Relaxed structures: Fm-3m BaS(100) on Fm-3m Mg2Si(110)

4 cells of BaS(100) on 3 of Mg2Si(110), with [001] along [001]; the film is strained by +5.0% and −1.0% in the plane and −0.5% along its normal. The learned potential PET-MAD placed the film on the substrate, for up to three pairs of terminations. DFT then relaxed up to 6 Å on each side of the interface, with the rest of the substrate held and the rest of the film rigid, and the same atoms of each slab alone.

The interface (24 Ba, 60 Mg, 24 S and 30 Si atoms), relaxed in r2SCAN+rVV10:
138
Lattice="0 6.3218 0 -13.4105 0 0 0 0 53.76" pbc="T T F"
Si -11.177 3.16 7.413
Si -6.707 3.16 7.413
Si -2.237 3.16 7.413
Mg -8.941 1.705 7.528
Mg -4.471 1.705 7.528
Mg -0.001 1.705 7.528
Mg -8.941 4.61 7.533
Mg -4.471 4.61 7.533
Mg -0.001 4.61 7.533
Si -8.939 0.001 9.63
Si -4.469 0.001 9.63
Si 0.001 0.001 9.63
Mg -11.174 1.607 9.651
Mg -6.704 1.607 9.651
Mg -2.234 1.607 9.651
Mg -11.174 4.716 9.652
Mg -6.704 4.716 9.652
Mg -2.233 4.716 9.652
Mg -8.94 1.58 11.903
Mg -4.47 1.58 11.903
Mg 0 1.58 11.903
Si -11.175 3.161 11.903
Si -6.705 3.161 11.903
Si -2.235 3.161 11.903
Mg -8.94 4.741 11.903
Mg -4.47 4.741 11.903
Mg 0 4.741 11.903
Si -8.94 0 14.138
Si -4.47 0 14.138
Si 0 0 14.138
Mg -11.175 1.58 14.138
Mg -6.705 1.58 14.138
Mg -2.235 1.58 14.138
Mg -11.175 4.741 14.138
Mg -6.705 4.741 14.138
Mg -2.235 4.741 14.138
Mg -8.94 1.58 16.373
Mg -4.47 1.58 16.373
Mg 0 1.58 16.373
Si -11.175 3.161 16.373
Si -6.705 3.161 16.373
Si -2.235 3.161 16.373
Mg -8.94 4.741 16.373
Mg -4.47 4.741 16.373
Mg 0 4.741 16.373
Si -8.94 0 18.608
Si -4.47 0 18.608
Si 0 0 18.608
Mg -11.175 1.58 18.608
Mg -6.705 1.58 18.608
Mg -2.235 1.58 18.608
Mg -11.175 4.741 18.608
Mg -6.705 4.741 18.608
Mg -2.235 4.741 18.608
Mg -8.94 1.58 20.844
Mg -4.47 1.58 20.844
Mg 0 1.58 20.844
Si -11.175 3.161 20.844
Si -6.705 3.161 20.844
Si -2.235 3.161 20.844
Mg -8.94 4.741 20.844
Mg -4.47 4.741 20.844
Mg 0 4.741 20.844
Si -4.473 0.002 23.049
Si 0 0.002 23.049
Mg -11.203 1.564 23.088
Mg -6.681 1.564 23.088
Mg -2.237 1.592 23.063
Mg -11.152 4.737 23.076
Mg -6.731 4.737 23.076
Mg -2.236 4.765 23.1
Si -8.942 6.317 23.052
Mg -8.943 1.561 25.236
Mg -4.39 1.607 25.311
Mg -0.086 1.606 25.311
Mg -13.297 4.786 25.297
Mg -4.589 4.787 25.296
Si -11.178 3.162 25.384
Si -6.708 3.162 25.385
Si -2.238 3.193 25.354
Mg -8.943 4.723 25.388
Mg -2.239 5.231 26.901
Mg -11.113 1.22 27.12
Mg -6.776 1.223 27.124
Si -4.436 0.096 27.515
Si -0.04 0.095 27.517
Si -8.944 6.148 27.576
Mg -2.238 1.672 27.933
Mg -11.431 4.698 27.914
Mg -6.453 4.699 27.917
S -12.085 4.491 30.447
S -5.801 4.49 30.445
Ba -2.21 4.897 30.423
S -2.235 1.8 30.482
Ba -12.161 1.402 30.579
Ba -5.701 1.402 30.579
Ba -8.939 4.692 30.708
S -8.938 1.587 30.867
S -2.228 4.753 33.604
S -12.354 1.472 33.721
S -5.518 1.472 33.722
Ba -2.231 1.582 33.687
Ba -12.273 4.64 33.709
Ba -5.598 4.64 33.705
Ba -8.934 1.518 33.823
S -8.937 4.692 33.827
Ba -12.289 1.517 36.914
S -8.936 1.517 36.914
Ba -5.584 1.517 36.914
S -2.231 1.517 36.914
S -12.289 4.678 36.914
Ba -8.936 4.678 36.914
S -5.584 4.678 36.914
Ba -2.231 4.678 36.914
S -12.289 1.517 40.094
Ba -8.936 1.517 40.094
S -5.584 1.517 40.094
Ba -2.231 1.517 40.094
Ba -12.289 4.678 40.094
S -8.936 4.678 40.094
Ba -5.584 4.678 40.094
S -2.231 4.678 40.094
Ba -12.282 1.519 43.282
S -8.941 1.521 43.289
Ba -5.577 1.519 43.282
S -2.236 1.521 43.289
S -12.293 4.682 43.289
Ba -8.929 4.68 43.282
S -5.588 4.682 43.289
Ba -2.224 4.68 43.282
S -12.287 1.516 46.398
Ba -8.934 1.514 46.394
S -5.582 1.516 46.398
Ba -2.229 1.514 46.394
Ba -12.287 4.675 46.394
S -8.934 4.677 46.398
Ba -5.582 4.675 46.394
S -2.229 4.677 46.398

The strained slab of Fm-3m BaS(100) alone (24 Ba and 24 S atoms), relaxed in r2SCAN+rVV10:
48
Lattice="0 6.3218 0 -13.4105 0 0 0 0 28.8" pbc="T T F"
Ba -12.292 1.523 6.508
S -8.937 1.524 6.507
Ba -5.589 1.521 6.508
S -2.23 1.526 6.506
S -12.287 4.684 6.506
Ba -8.939 4.682 6.505
S -5.586 4.684 6.505
Ba -2.234 4.679 6.505
S -12.292 1.526 9.615
Ba -8.936 1.524 9.621
S -5.588 1.525 9.614
Ba -2.234 1.523 9.621
Ba -12.289 4.687 9.62
S -8.937 4.688 9.614
Ba -5.588 4.684 9.62
S -2.236 4.689 9.614
Ba -12.292 1.525 12.812
S -8.939 1.525 12.812
Ba -5.587 1.525 12.812
S -2.234 1.525 12.812
S -12.292 4.686 12.812
Ba -8.939 4.686 12.812
S -5.587 4.686 12.812
Ba -2.234 4.686 12.812
S -12.292 1.525 15.992
Ba -8.939 1.525 15.992
S -5.587 1.525 15.992
Ba -2.234 1.525 15.992
Ba -12.292 4.686 15.992
S -8.939 4.686 15.992
Ba -5.587 4.686 15.992
S -2.234 4.686 15.992
Ba -12.285 1.527 19.18
S -8.944 1.529 19.187
Ba -5.58 1.527 19.18
S -2.239 1.529 19.187
S -12.297 4.69 19.187
Ba -8.932 4.688 19.18
S -5.591 4.69 19.187
Ba -2.227 4.688 19.18
S -12.29 1.524 22.296
Ba -8.938 1.522 22.292
S -5.585 1.524 22.296
Ba -2.232 1.522 22.292
Ba -12.29 4.683 22.292
S -8.938 4.685 22.296
Ba -5.585 4.683 22.292
S -2.232 4.685 22.296
